Relaxed structures: amorphous SiO2/HfO2 with an oxide layer of 75% Pm and 25% Sr

Each slab has the added oxide between SiO2 below and HfO2 above. Learned potentials melted, quenched and relaxed it. DFT then relaxed only its middle, for up to 12 steps.

A slab (Hf24O107Pm6Si24Sr2), relaxed in r2SCAN:
163
Lattice="10.5 0 0 0 10.5 0 0 0 29" pbc="T T F"
O 2.17 0.05 5.128
O 9.89 1.242 5.088
O 4.675 0.869 5.154
O 7.197 1.579 5.331
O 4.207 8.718 5.49
O 5.341 3.475 5.609
Si 0.76 0.581 5.781
Si 3.661 10.243 5.758
Si 5.706 1.906 5.873
O 4.379 6.017 5.867
O 2.787 3.875 5.97
Si 8.631 1.666 6.081
Si 4.265 4.461 6.322
Si 4.683 7.5 6.48
O 0.191 9.733 6.488
O 0.354 4.46 6.638
O 1.183 1.843 6.706
O 8.65 3.185 6.67
O 6.298 7.531 6.742
Si 1.56 3.396 6.918
O 8.454 5.859 7.045
O 8.646 0.603 7.323
Si 9.352 4.511 7.274
O 3.704 10.429 7.383
O 5.608 1.663 7.49
Si 7.62 7.162 7.629
O 8.622 8.437 7.626
Si 9.533 9.768 7.63
O 3.813 7.754 7.836
O 4.452 4.374 7.947
Si 4.726 0.668 8.414
O 2.054 3.38 8.463
O 9.582 4.357 8.87
Si 3.195 4.437 9.007
O 5.595 9.948 9.045
O 7.228 6.704 9.095
O 2.626 5.955 9.174
O 10.002 9.729 9.221
Si 3.541 7.296 9.354
O 4.16 1.454 9.72
O 7.503 0.95 9.936
Pm 8.091 3.11 9.957
O 4.902 6.987 10.169
O 2.847 8.444 10.221
Si 6.567 10.238 10.339
O 3.887 4.155 10.428
Si 6.472 7.173 10.423
O 6.926 8.695 10.816
Si 9.959 9.258 10.801
O 9.541 7.677 11.096
Si 4.242 1.071 11.322
O 9.557 2.84 11.416
O 1.716 3.23 11.46
O 6.895 5.997 11.455
O 0.893 9.375 11.46
O 5.626 0.265 11.61
O 0.067 5.278 11.616
Si 2.449 9.147 11.636
O 2.999 0.179 11.711
O 9.094 10.266 11.737
Si 3.208 3.735 11.828
Si 0.257 3.71 11.978
O 4.167 2.431 12.223
Si 9.991 6.632 12.279
O 2.916 8.494 13.013
O 3.301 4.684 13.09
Si 7.099 5.837 13.064
Si 9.343 0.258 13.3
O 8.715 6.178 13.282
O 0.486 7.206 13.376
O 0.403 0.802 13.539
O 0.254 3.502 13.606
O 6.774 4.344 13.551
O 8.222 1.363 13.679
O 6.332 7.034 13.82
Sr 6.498 9.925 14.14
O 9.044 9.447 14.204
Pm 2.559 6.594 14.437
Si 0.688 2.15 14.454
O 4.633 0.808 14.564
Pm 4.495 3.08 14.678
O 2.209 2.112 15.001
Pm 8.271 3.252 15.037
Pm 2.875 10.097 14.967
Pm 9.715 7.628 15.296
O 4.18 8.198 15.399
O 4.306 5.378 15.532
O 10.136 2.122 15.653
O 0.872 5.638 15.71
Hf 5.593 6.859 15.698
O 1.268 8.441 15.887
O 6.476 2.322 15.951
O 7.026 8.433 16.281
O 7.04 5.38 16.424
O 2.484 10.331 17.458
Sr 0.994 1.864 17.582
O 9.887 3.964 17.618
Hf 0.873 5.39 17.601
O 5.035 0.014 17.695
O 10.101 7.141 17.678
Hf 6.109 1.766 17.796
O 4.823 3.441 17.758
O 10.281 10.173 17.765
O 5.382 7.032 17.926
Hf 1.254 8.768 17.893
Hf 6.396 9.031 18.033
Hf 6.233 4.987 18.142
O 7.526 0.364 18.23
O 2.304 6.817 18.153
O 2.157 4.027 18.294
O 7.288 3.204 18.616
Hf 3.635 0.044 19.256
O 7.775 5.55 19.333
O 7.883 8.607 19.296
Hf 9.149 10.391 19.309
Hf 3.615 3.339 19.398
Hf 9.055 3.718 19.351
Hf 9.131 7.049 19.429
Hf 3.856 7.187 19.357
O 2.522 1.668 19.514
O 2.596 8.841 19.549
O 9.884 1.821 19.699
O 5.083 1.736 19.778
O 4.735 5.26 19.78
O 10.371 5.349 19.837
O 5.107 8.834 19.791
O 10.391 8.721 19.871
O 3.867 0.044 21.491
O 9.117 0.041 21.484
O 3.876 3.537 21.49
O 9.127 3.531 21.486
O 3.869 7.046 21.494
O 9.121 7.041 21.487
O 1.145 0.042 21.685
O 6.395 0.04 21.686
O 1.154 3.538 21.678
O 6.404 3.539 21.678
O 1.147 7.04 21.685
O 6.396 7.042 21.688
Hf 0.033 1.79 21.97
Hf 5.283 1.791 21.973
Hf 0.038 5.286 21.969
Hf 5.287 5.288 21.974
Hf 0.032 8.791 21.971
Hf 5.28 8.792 21.979
Hf 2.616 0.042 23.075
Hf 7.868 0.039 23.071
Hf 2.62 3.538 23.072
Hf 7.871 3.536 23.069
Hf 2.618 7.041 23.076
Hf 7.871 7.039 23.071
O 3.911 1.791 23.447
O 9.161 1.786 23.444
O 3.915 5.29 23.443
O 9.165 5.285 23.437
O 9.161 8.791 23.442
O 1.468 1.794 23.5
O 6.721 1.792 23.499
O 1.474 5.288 23.498
O 6.726 5.287 23.499
O 1.469 8.791 23.498
O 3.909 8.796 23.451
O 6.721 8.79 23.501

A slab (Hf24O107Pm6Si24Sr2), relaxed in r2SCAN:
163
Lattice="10.5 0 0 0 10.5 0 0 0 29" pbc="T T F"
O 2.688 8.373 5.063
O 5.634 8.903 5.103
O 8.114 7.74 5.16
O 8.917 5.226 5.395
O 0.233 7.231 5.384
O 9.83 2.774 5.607
O 2.514 5.866 5.733
O 7.098 3.295 5.811
Si 9.237 6.753 5.823
Si 4.132 8.754 5.765
O 1.936 1.716 5.883
Si 1.753 7.309 5.91
Si 7.04 8.724 5.907
O 4.581 2.198 6.072
Si 8.638 3.799 6.108
O 4.945 4.82 6.053
O 7.721 10.191 6.126
Si 0.407 1.832 6.435
O 3.812 10.216 6.372
O 10.269 0.332 6.479
Si 5.612 3.394 6.476
Si 3.354 1.25 6.584
Si 3.883 5.871 6.628
O 4.424 7.41 6.653
Si 8.854 0.055 7.238
O 9.16 6.843 7.446
O 6.888 8.104 7.428
O 1.863 7.658 7.53
O 8.757 3.938 7.735
O 0.353 2.418 7.973
O 8.46 1.379 8.088
O 5.71 3.415 8.081
O 3.043 1.366 8.152
O 3.432 5.638 8.183
Si 8.254 7.881 8.3
O 9.001 9.326 8.283
Si 9.342 2.672 8.566
Si 2.546 6.866 8.808
Si 5.569 3.5 9.663
O 1.365 6.209 9.657
O 8.003 7.247 9.707
O 3.169 8.044 9.675
Si 3.396 1.319 9.761
O 4.245 2.677 10.052
O 4.197 10.391 10.066
O 9.271 2.711 10.187
O 5.598 5.039 10.197
O 6.702 2.633 10.435
Si 4.141 8.837 10.659
O 5.363 7.719 10.819
O 2.19 1.603 10.85
O 9.744 5.537 10.957
Si 0.876 5.661 11.087
Si 8.684 6.759 11.073
Si 8.074 2.433 11.283
O 1.602 4.257 11.327
Si 5.743 6.205 11.339
O 9.429 8.016 11.747
O 7.324 6.288 11.836
O 8.119 0.932 11.981
Si 2.024 2.839 12.003
O 3.611 9.022 12.176
O 1.226 6.764 12.278
O 7.949 3.446 12.536
O 5.046 5.676 12.689
O 6.081 9.831 12.768
O 3.392 2.952 12.879
O 0.774 2.38 12.956
Si 0.005 7.69 12.974
Si 7.358 0.233 13.3
Pm 5.602 3.419 13.336
Si 4.623 9.4 13.423
O 0.518 9.059 13.651
O 9.649 6.659 13.887
Pm 1.626 0.527 14.015
O 3.991 0.208 14.094
Sr 7.165 7.447 14.089
O 8.262 9.706 14.123
O 6.854 1.494 14.23
Pm 9.182 2.684 14.379
O 4.796 8.179 14.43
Sr 3.625 6.006 14.777
O 10.117 0.821 15.153
O 5.446 4.275 15.366
O 8.28 4.374 15.584
O 1.643 4.839 15.785
Hf 9.676 9.463 15.801
O 2.288 1.15 16.019
Pm 10.035 5.939 16.011
O 8.209 8.017 16.04
O 0.51 7.979 16.074
Pm 4.503 0.891 16.188
Hf 6.761 4.366 16.941
O 5.94 2.391 17.312
O 6.071 6.36 17.266
O 3.437 6.188 17.502
O 6.022 9.925 17.528
Hf 2.208 4.486 17.633
O 8.609 9.941 17.624
O 0.63 10.065 17.567
O 3.412 2.726 17.682
O 8.412 2.676 17.742
O 8.546 6.225 17.818
Hf 7.322 7.91 17.833
Pm 1.984 8.082 17.834
O 3.389 10.012 17.758
Hf 7.252 1.013 18.135
Hf 1.899 1.152 18.082
O 0.82 3.025 18.079
O 0.771 5.807 18.201
O 5.848 4.455 18.949
Hf 4.723 6.233 19.087
Hf 9.721 2.729 19.262
Hf 4.668 2.795 19.275
O 5.821 7.984 19.271
Hf 4.691 9.721 19.287
Hf 9.938 9.84 19.27
Hf 9.769 6.402 19.355
O 0.469 8.132 19.459
O 0.491 1.043 19.593
O 5.812 1.04 19.562
O 8.462 8.103 19.64
O 3.256 1.101 19.74
O 3.34 4.543 19.658
O 3.398 8.031 19.726
O 8.493 1.01 19.761
O 9.008 4.528 19.828
O 4.495 2.803 21.404
O 9.746 2.795 21.406
O 4.501 6.295 21.404
O 9.75 6.298 21.403
O 4.5 9.793 21.406
O 9.749 9.795 21.405
O 1.97 2.796 21.601
O 7.22 2.796 21.6
O 1.976 6.298 21.595
O 7.225 6.298 21.603
O 1.973 9.797 21.601
O 7.223 9.795 21.597
Hf 3.086 1.047 21.89
Hf 8.337 1.047 21.89
Hf 3.088 4.547 21.887
Hf 8.337 4.547 21.889
Hf 3.092 8.047 21.889
Hf 8.341 8.047 21.89
Hf 0.5 2.795 22.989
Hf 5.749 2.797 22.987
Hf 0.507 6.296 22.985
Hf 5.754 6.296 22.989
Hf 0.504 9.794 22.989
Hf 5.757 9.795 22.988
O 1.65 1.045 23.416
O 6.9 1.045 23.413
O 9.709 1.047 23.362
O 4.46 1.052 23.358
O 1.65 4.547 23.411
O 4.457 4.55 23.364
O 6.899 4.545 23.414
O 9.71 4.549 23.36
O 1.656 8.045 23.412
O 4.465 8.046 23.363
O 6.906 8.048 23.415
O 9.716 8.048 23.363

A slab (Hf24O107Pm6Si24Sr2), relaxed in r2SCAN:
163
Lattice="10.5 0 0 0 10.5 0 0 0 29" pbc="T T F"
O 8.064 9.692 5.046
O 6.904 7.275 5.287
O 8.141 2.042 5.487
O 1.685 6.778 5.557
O 9.667 7.594 5.561
O 1.143 9.414 5.551
O 4.306 6.373 5.683
Si 8.178 8.204 5.751
O 1.596 1.596 5.864
O 2.412 4.269 5.925
Si 8.206 0.493 6.04
Si 0.683 7.931 6.085
O 10.346 3.455 6.239
Si 2.838 5.842 6.21
Si 5.647 7.048 6.339
Si 0.858 0.258 6.432
Si 1.409 3.101 6.497
O 9.749 0.4 6.555
Si 8.802 3.103 6.564
O 8.108 4.556 6.738
O 6.993 0.261 7.135
O 5.395 8.51 7.068
O 7.948 8.412 7.371
O 6.148 6.028 7.487
O 0.767 7.976 7.715
O 2.857 6.079 7.804
Si 6.639 9.309 7.804
O 8.52 2.298 7.96
O 1.36 10.481 7.955
O 1.627 2.932 8.085
Si 7.375 5.182 8.056
O 3.7 1.045 8.367
Si 0.899 9.18 8.806
Si 2.901 2.372 8.898
O 3.806 3.713 8.902
O 6.852 3.969 8.989
O 8.57 5.81 8.994
Si 3.118 5.173 9.145
Si 7.794 2.702 9.378
O 6.496 9.457 9.375
O 1.592 5.027 9.713
O 2.386 9.323 9.661
Si 3.236 0.211 9.756
O 10.161 9.317 9.82
O 6.944 1.519 10.115
O 2.42 1.598 10.289
O 3.962 5.699 10.431
O 8.723 3.536 10.476
Si 8.705 5.227 10.536
O 4.585 0.126 10.62
Si 6.215 0.066 10.561
Si 1.261 5.746 11.105
O 1.759 7.264 11.175
O 10.152 5.642 11.267
O 7.472 5.825 11.349
Si 9.994 9.37 11.478
O 6.681 9.934 11.918
Si 3.876 5.087 11.996
O 9.22 8.073 12.017
O 1.018 9.527 12.035
O 9.333 0.227 12.052
O 4.141 3.524 12.276
O 2.152 5.013 12.292
Pm 6.54 7.746 12.423
Sr 6.614 3.763 12.478
Si 1.875 8.254 12.492
O 4.901 5.989 12.812
O 3.383 8.727 12.851
O 8.864 4.695 13.288
Pm 2.109 2.739 13.484
Hf 9.56 6.508 13.49
Si 9.54 0.759 13.591
O 8.482 1.99 13.676
O 1.078 7.465 13.666
O 0.617 1.041 13.887
O 7.867 7.207 14.166
Si 4.042 9.226 14.309
O 4.521 0.273 14.393
O 5.321 8.24 14.539
O 0.271 3.431 14.74
O 9.113 10.105 14.738
Hf 8.58 3.586 14.937
O 6.745 4.381 14.938
O 10.253 5.976 15.287
O 2.845 9.071 15.389
O 2.979 2.634 15.577
Pm 6.38 6.507 15.711
O 2.436 5.255 15.998
Pm 1.465 7.421 16.027
Pm 5.941 0.762 16.084
Sr 1.716 0.599 16.222
O 7.942 1.988 16.227
Si 9.011 9.708 16.313
Hf 0.649 4.409 16.364
O 10.014 8.512 16.804
O 7.453 9.549 16.782
Hf 3.765 3.896 16.932
O 9.119 4.196 16.917
O 4.818 5.553 17.137
O 9.782 0.321 17.287
O 5.239 2.555 17.505
O 0.557 2.609 17.568
O 4.97 9.831 17.698
O 0.496 6.017 17.788
Hf 8.975 2.243 17.853
O 6.96 6.631 18.044
O 1.885 9.315 18.172
O 2.623 4.098 18.588
O 7.503 1.016 18.73
Pm 8.884 5.731 18.835
O 2.859 1.138 18.912
O 3.284 6.955 18.909
Hf 10.447 9.44 18.873
Hf 5.214 6.236 18.975
Hf 6.813 9.601 19
O 7.92 3.548 19.063
Hf 3.646 9.786 19.118
O 8.557 8.796 19.188
Hf 6.192 2.538 19.304
Hf 1.504 2.477 19.351
Hf 1.65 5.989 19.377
O 0.107 0.889 19.73
O 5.32 4.38 19.795
O 0.324 7.599 19.808
O 5.375 8.184 19.776
O 5.31 0.661 19.878
O 0.295 4.33 19.856
O 1.482 2.579 21.444
O 1.486 6.074 21.444
O 6.737 6.069 21.449
O 1.482 9.572 21.443
O 6.737 2.575 21.452
O 6.731 9.578 21.451
O 4.207 2.575 21.637
O 9.458 2.579 21.648
O 4.21 6.075 21.646
O 9.458 6.078 21.641
O 4.205 9.577 21.646
O 9.451 9.575 21.636
Hf 0.067 0.825 21.924
Hf 5.322 0.827 21.935
Hf 0.072 4.329 21.929
Hf 5.324 4.324 21.932
Hf 0.071 7.828 21.926
Hf 5.32 7.826 21.932
Hf 2.734 2.574 23.028
Hf 7.985 2.576 23.039
Hf 2.734 6.074 23.032
Hf 7.987 6.075 23.034
Hf 2.731 9.574 23.031
Hf 7.985 9.574 23.033
O 1.435 0.825 23.397
O 6.688 0.829 23.411
O 1.436 4.33 23.407
O 6.688 4.325 23.41
O 1.438 7.827 23.401
O 6.691 7.824 23.402
O 3.876 0.829 23.456
O 9.13 0.821 23.452
O 3.878 4.321 23.451
O 9.132 4.33 23.457
O 3.879 7.824 23.456
O 9.133 7.827 23.454

A slab (Hf24O107Pm6Si24Sr2), relaxed in r2SCAN:
163
Lattice="10.5 0 0 0 10.5 0 0 0 30" pbc="T T F"
O 3.106 8.949 5.478
O 0.48 10.253 5.507
O 5.95 8.423 5.629
O 4.925 0.256 5.959
O 8.492 9.428 6.066
O 8.967 1.576 6.207
Si 4.584 9.181 6.156
Si 1.683 9.349 6.201
O 7.892 6.78 6.304
Si 9.61 0.079 6.386
Si 7.364 8.308 6.473
O 0.907 7.991 6.595
O 6.48 2.259 6.722
O 8.209 4.13 6.898
O 10.202 5.732 7.017
Si 8.014 2.541 7.13
Si 5.309 1.259 7.163
Si 8.597 5.654 7.248
O 3.987 2.076 7.531
O 2.145 10.183 7.513
Si 0.682 6.831 7.673
O 4.511 8.769 7.75
O 10.131 0.107 7.943
O 2.105 6.207 8.044
O 7.072 8.589 8.057
O 5.833 0.377 8.425
Si 1.116 0.447 8.506
O 1.533 2.036 8.491
O 8.243 2.182 8.701
Si 3.064 2.583 8.729
Si 5.747 9.278 8.695
O 3.358 4.165 8.797
O 8.265 6.064 8.798
O 0.012 7.313 9.078
Si 2.675 5.5 9.364
O 4.037 6.405 9.635
Si 9.164 6.922 9.892
O 1.361 10.362 9.997
O 3.582 1.849 10.071
Si 7.745 2.035 10.218
O 5.332 8.703 10.167
O 6.181 2.324 10.54
O 8.185 0.526 10.636
O 8.683 8.32 10.636
O 1.854 5.558 10.761
Si 4.815 7.24 10.776
O 8.562 3.238 10.897
O 9.469 5.837 11.064
Si 4.706 2.125 11.213
O 1.304 8.117 11.422
O 6.055 6.557 11.498
Si 1.276 9.736 11.484
Si 8.748 9.77 11.487
Si 9.059 4.449 11.824
Si 2.042 6.771 11.891
O 4.162 3.417 12.013
O 3.63 7.171 11.994
O 10.286 10.136 12.005
O 4.794 0.778 12.127
O 2.395 10.263 12.535
O 10.218 3.768 12.726
O 7.861 4.874 12.842
O 7.973 9.596 12.857
Pm 5.313 5.015 13.15
Sr 7.64 7.307 13.212
Si 3.778 0.283 13.298
O 1.465 6.096 13.252
Pm 1.894 3.486 13.564
O 9.994 7.704 13.939
O 3.38 1.621 14.135
O 4.504 9.651 14.213
O 6.245 3.564 14.546
Pm 8.655 3.613 14.621
O 3.55 4.532 14.606
Si 0.432 6.569 14.576
O 5.307 7.099 14.629
Pm 9.308 9.724 14.84
O 10.099 5.292 15.114
Si 5.375 8.643 15.213
O 8.611 1.396 15.463
O 0.989 2.81 15.545
O 6.925 9.047 15.488
Hf 4.664 2.718 15.586
O 1.481 6.95 15.739
O 0.798 10.149 16.066
O 6.113 1.589 16.334
Pm 3.555 6.268 16.328
Hf 1.628 1.35 16.742
Si 7.638 1.843 16.702
O 9.396 8.334 16.692
O 4.574 8.507 16.661
O 3.522 1.475 16.789
O 8.026 3.452 16.923
O 4.417 4.111 16.972
Sr 0.358 4.415 17.522
Hf 0.537 8.843 17.684
Pm 7.624 9.267 17.892
O 7.97 1.083 18.068
O 2.412 7.775 18.073
O 2.545 5.214 18.444
O 9.025 5.685 18.422
O 2.097 10.319 18.443
O 1.135 2.227 18.499
Hf 3.837 9.277 18.476
O 5.856 5.571 18.582
O 5.58 10.273 18.568
O 9.701 9.979 18.661
Hf 7.679 4.218 18.843
Hf 4.31 4.138 18.956
O 6.094 2.969 19.244
O 0.419 7.778 19.544
O 9.048 3.037 19.585
O 7.538 7.847 19.711
O 4.209 7.865 19.841
Hf 9.181 1.087 19.87
O 3.75 2.481 19.907
Hf 2.203 6.602 19.872
Hf 2.149 1.226 19.978
Hf 5.587 1.172 19.994
Hf 9.337 6.689 20.077
Hf 5.884 6.784 20.146
O 3.849 0.02 20.452
O 7.419 0.333 20.54
O 0.53 5.479 20.522
O 0.452 0.43 20.643
O 4.026 5.411 20.557
O 7.511 5.373 20.597
O 2.212 1.351 22.178
O 5.713 1.35 22.182
O 9.213 1.351 22.182
O 2.214 6.603 22.187
O 5.713 6.598 22.185
O 9.217 6.603 22.184
O 2.217 4.075 22.377
O 5.715 4.072 22.378
O 9.216 4.075 22.382
O 2.216 9.323 22.38
O 5.717 9.322 22.376
O 9.215 9.323 22.378
Hf 0.466 5.19 22.669
Hf 3.966 5.189 22.667
Hf 7.466 5.187 22.666
Hf 0.465 10.438 22.663
Hf 3.967 10.436 22.662
Hf 7.467 10.438 22.665
Hf 2.216 2.6 23.764
Hf 5.715 2.6 23.768
Hf 9.216 2.6 23.768
Hf 2.215 7.852 23.772
Hf 5.715 7.851 23.768
Hf 9.215 7.851 23.769
O 0.465 1.305 24.135
O 3.965 1.304 24.133
O 7.466 1.304 24.139
O 0.464 6.556 24.143
O 3.967 6.555 24.14
O 7.466 6.555 24.138
O 0.468 3.745 24.192
O 3.965 3.746 24.192
O 7.464 3.745 24.194
O 0.465 8.999 24.192
O 3.967 8.997 24.192
O 7.464 8.996 24.193

A slab (Hf24O107Pm6Si24Sr2), relaxed in r2SCAN:
163
Lattice="10.5 0 0 0 10.5 0 0 0 29" pbc="T T F"
O 5.563 3.87 5.13
O 8.309 4.967 5.144
O 2.836 3.386 5.364
O 0.028 6.51 5.404
O 0.514 9.245 5.52
O 0.252 3.848 5.628
O 1.137 1.319 5.822
Si 7.028 4.199 5.832
Si 9.777 5.136 5.866
O 6.629 0.207 6.025
O 9.182 0.542 6.043
O 7.637 2.713 6.04
Si 4.324 3.213 6.006
O 4.456 1.588 6.135
Si 1.472 2.885 6.101
Si 0.607 7.782 6.234
O 4.326 9.26 6.184
Si 0.201 0.11 6.355
Si 7.81 1.194 6.54
Si 5.103 0.162 6.577
O 2.194 7.564 6.552
O 6.644 5.121 7.127
Si 3.623 8.075 7.123
O 4.559 6.758 7.336
O 4.365 4.037 7.429
O 9.522 5.233 7.453
O 10.154 7.907 7.557
O 1.792 2.909 7.692
Si 5.218 5.362 7.895
O 0.399 10.289 7.976
O 7.838 1.337 8.142
O 5.194 0.178 8.184
O 3.38 8.829 8.548
Si 10.381 8.952 8.789
Si 9.513 4.827 8.992
O 8.362 3.727 9.148
Si 1.869 3.504 9.188
Si 4.342 9.85 9.343
Si 7.791 2.255 9.473
O 0.457 4.234 9.482
O 5.372 5.569 9.457
O 8.986 9.386 9.535
O 3.037 4.489 9.748
O 6.198 2.424 9.85
O 9.325 6.098 9.937
O 0.648 8.081 9.94
O 3.219 0.131 10.219
O 1.878 2.315 10.273
O 5.351 9.117 10.353
Si 4.236 5.277 10.573
O 8.547 1.785 10.834
Si 10.244 7.045 10.89
Si 2.812 1.339 11.18
Si 8.857 9.407 11.176
Si 5.594 2.705 11.308
O 5.152 4.27 11.539
O 3.725 6.416 11.5
O 4.204 2.004 11.619
O 9.128 7.885 11.72
O 7.404 9.86 11.713
O 10.138 10.203 11.748
O 0.72 6.283 11.887
Si 5.908 9.209 11.889
Sr 0.785 3.916 12.25
Si 8.338 2.322 12.431
O 1.924 1.283 12.523
O 6.663 2.441 12.479
O 6.067 7.744 12.587
O 8.993 3.753 12.653
O 4.937 10.064 12.826
Pm 2.452 7.147 13.21
Hf 0.399 0.356 13.411
O 8.958 1.271 13.502
O 3.064 4.375 13.847
Pm 5.36 4.644 13.915
O 1.46 9.244 13.881
Si 6.15 7.498 14.21
O 7.161 6.239 14.396
O 0.742 4.973 14.514
O 4.678 6.847 14.657
O 6.531 8.881 14.942
Pm 4.814 0.071 15.001
O 6.092 3.015 15.087
Si 2.035 4.185 15.124
O 1.609 2.6 15.301
Pm 9.275 5.838 15.29
O 2.057 7.155 15.325
O 10.478 0.264 15.454
O 9.807 8.035 15.833
Pm 8.355 9.974 15.943
Hf 1.158 8.892 15.971
O 3.75 9.088 16.245
O 6.445 0.685 16.431
O 2.842 4.761 16.474
Hf 3.626 7.104 16.711
Hf 6.979 2.684 16.807
O 8.242 4.337 16.765
Hf 0.549 1.811 16.904
O 0.363 3.937 17.188
O 1.62 10.494 17.293
O 8.991 1.824 17.47
O 5.447 7.2 17.483
O 1.754 7.876 17.66
O 5.434 3.428 17.762
O 8.341 9.531 18.082
O 1.905 2.284 18.344
Hf 2.21 4.299 18.394
Sr 5.576 9.644 18.448
Hf 9.445 4.587 18.474
O 8.377 6.319 18.536
O 3.352 6.115 18.731
O 0.696 5.585 19.033
O 4.022 0.939 19.08
Hf 2.131 0.306 19.224
O 6.882 1.278 19.197
Pm 5.886 5.932 19.265
Hf 8.695 8.078 19.283
O 0.105 0.632 19.37
Hf 5.242 2.453 19.472
Hf 1.796 7.301 19.508
Hf 8.897 1.46 19.582
O 9.939 3.229 19.793
O 3.09 8.944 19.797
O 3.586 3.693 19.859
O 6.901 3.877 19.9
O 0.081 8.412 19.896
O 6.857 8.223 19.959
O 1.704 5.133 21.498
O 5.203 5.132 21.498
O 8.705 5.138 21.504
O 1.695 10.383 21.485
O 5.2 10.38 21.484
O 8.698 10.384 21.485
O 1.699 2.606 21.689
O 5.202 2.605 21.687
O 8.701 2.61 21.693
O 1.703 7.853 21.682
O 5.202 7.851 21.683
O 8.702 7.856 21.69
Hf 3.451 3.721 21.978
Hf 6.951 3.724 21.983
Hf 10.452 3.724 21.986
Hf 3.452 8.97 21.964
Hf 6.951 8.969 21.968
Hf 10.453 8.972 21.966
Hf 1.698 1.131 23.073
Hf 5.199 1.131 23.071
Hf 8.698 1.131 23.074
Hf 1.705 6.387 23.08
Hf 5.202 6.385 23.081
Hf 8.704 6.388 23.087
O 3.45 10.338 23.436
O 6.948 10.337 23.441
O 10.447 10.337 23.442
O 3.449 2.279 23.502
O 6.948 2.279 23.506
O 10.449 2.278 23.507
O 3.455 5.09 23.453
O 6.952 5.09 23.458
O 10.46 5.091 23.461
O 3.453 7.535 23.501
O 6.95 7.533 23.502
O 10.456 7.534 23.5

A slab (Hf24O107Pm6Si24Sr2), relaxed in r2SCAN:
163
Lattice="10.5 0 0 0 10.5 0 0 0 29" pbc="T T F"
O 8.124 0.929 5.127
O 9.106 3.44 5.327
O 7.974 6.078 5.27
O 7.489 8.835 5.344
O 5.513 0.102 5.44
O 0.269 1.223 5.399
Si 9.298 1.867 5.765
Si 7.098 10.354 5.788
O 2.879 0.58 5.939
O 4.642 2.486 6.031
Si 8.251 4.642 6.049
Si 7.268 7.373 6.024
O 5.643 7.14 6.064
O 6.774 4.021 6.249
O 1.047 9.253 6.203
Si 1.318 0.357 6.319
Si 4.408 0.924 6.323
O 4.247 4.987 6.286
O 2.831 7.26 6.383
Si 5.257 3.793 6.718
Si 4.265 6.544 6.706
Si 1.547 7.996 7.109
O 7.22 0.104 7.4
O 9.171 1.807 7.385
O 9.016 5.047 7.438
O 0.276 7.023 7.392
O 8.074 7.434 7.457
O 4.71 0.629 7.913
O 1.049 0.831 7.856
Si 9.333 6.546 8.012
O 5.75 8.758 8.217
O 5.366 3.629 8.33
O 4.401 6.579 8.328
Si 10.263 1.562 8.537
O 2.059 8.61 8.517
Si 6.03 10.327 8.454
O 2.837 3.448 8.89
O 0.176 3.01 9.1
Si 5.194 7.626 9.285
Si 4.314 3.663 9.575
O 9.612 6.446 9.62
O 9.634 0.653 9.676
O 6.367 0.481 9.851
Si 1.571 3.183 9.871
Si 2.505 8.595 10.066
O 4.062 8.301 10.221
O 3.899 5.053 10.428
O 6.234 6.998 10.354
O 10.407 8.793 10.381
O 4.814 2.528 10.603
O 1.778 7.077 10.629
O 1.278 4.579 10.672
O 1.824 1.928 10.821
O 7.421 2.862 10.779
Si 10.474 7.241 10.782
Si 6.271 1.78 10.881
Si 9.704 10.176 10.937
O 2.281 9.865 10.994
Si 2.515 5.517 11.153
O 8.257 9.794 11.433
Pm 8.787 4.468 11.668
Si 1.772 0.672 11.872
Si 6.208 7.074 12.041
O 0.16 0.308 12.085
O 10.11 6.747 12.205
O 6.257 0.914 12.28
O 6.22 8.658 12.427
O 7.439 6.232 12.646
Si 7.086 10.036 12.578
O 2.595 5.393 12.719
O 4.833 6.524 12.668
O 2.392 1.009 13.267
O 9.325 3.391 13.289
Si 4.058 5.373 13.593
O 4.755 3.955 13.655
O 7.881 10.047 13.946
Pm 8.863 7.612 14.302
Sr 0.243 1.87 14.651
Pm 4.074 2.009 14.923
O 3.583 6.041 14.948
O 4.886 10.379 15.01
Sr 7.682 4.092 15.198
O 9.734 5.885 15.174
Pm 4.087 8.304 15.571
O 2.176 3.011 15.852
Pm 1.329 5.519 15.88
Pm 6.946 0.018 15.986
O 6.029 2.404 15.983
O 9.168 2.599 16.11
O 9.128 8.87 16.059
O 6.174 8.087 16.241
O 1.966 7.661 16.321
O 4 1.539 17.596
O 7.446 4.133 17.78
O 0.738 4.283 17.758
O 3.97 9.312 17.822
O 7.56 1.552 17.909
O 0.541 1.697 17.883
O 4.073 4.074 17.878
O 4.125 6.881 17.902
Hf 5.737 2.732 18.009
Hf 2.333 2.766 17.978
Hf 9.261 2.75 18.039
Hf 9.334 8.374 17.962
O 0.638 9.457 17.993
O 7.444 9.481 18.012
O 0.209 6.896 18.323
Hf 5.919 7.957 18.301
Hf 2.231 8.05 18.282
O 7.871 6.946 18.39
Hf 4.016 0.169 19.349
Hf 7.434 5.279 19.432
Hf 4.074 5.421 19.381
Hf 0.577 0.31 19.454
Hf 7.541 0.282 19.524
O 5.707 1.318 19.54
Hf 0.692 5.324 19.475
O 2.364 1.352 19.56
O 9.3 1.406 19.688
O 2.339 6.534 19.651
O 5.798 6.487 19.719
O 2.292 4.006 19.834
O 5.814 3.989 19.848
O 9.317 4.307 19.767
O 2.33 9.336 19.931
O 5.743 9.282 19.901
O 9.275 9.324 19.861
O 0.55 5.197 21.562
O 4.047 5.205 21.56
O 7.546 5.206 21.562
O 0.547 10.447 21.558
O 4.046 10.454 21.555
O 7.547 10.454 21.557
O 0.547 7.92 21.743
O 0.549 2.671 21.753
O 4.048 2.679 21.756
O 7.551 2.68 21.75
O 4.048 7.927 21.757
O 7.546 7.928 21.755
Hf 2.297 3.792 22.045
Hf 5.799 3.796 22.041
Hf 9.301 3.794 22.044
Hf 2.296 9.041 22.036
Hf 5.797 9.044 22.042
Hf 9.298 9.043 22.038
Hf 0.547 1.203 23.143
Hf 4.046 1.206 23.141
Hf 7.548 1.21 23.139
Hf 0.547 6.458 23.142
Hf 4.047 6.456 23.146
Hf 7.547 6.459 23.146
O 2.3 5.163 23.516
O 5.795 5.165 23.514
O 9.298 5.165 23.515
O 2.296 10.411 23.509
O 5.794 10.416 23.512
O 9.296 10.413 23.51
O 2.295 2.353 23.573
O 5.8 2.356 23.565
O 9.298 2.355 23.57
O 2.292 7.605 23.568
O 5.798 7.607 23.574
O 9.301 7.608 23.566
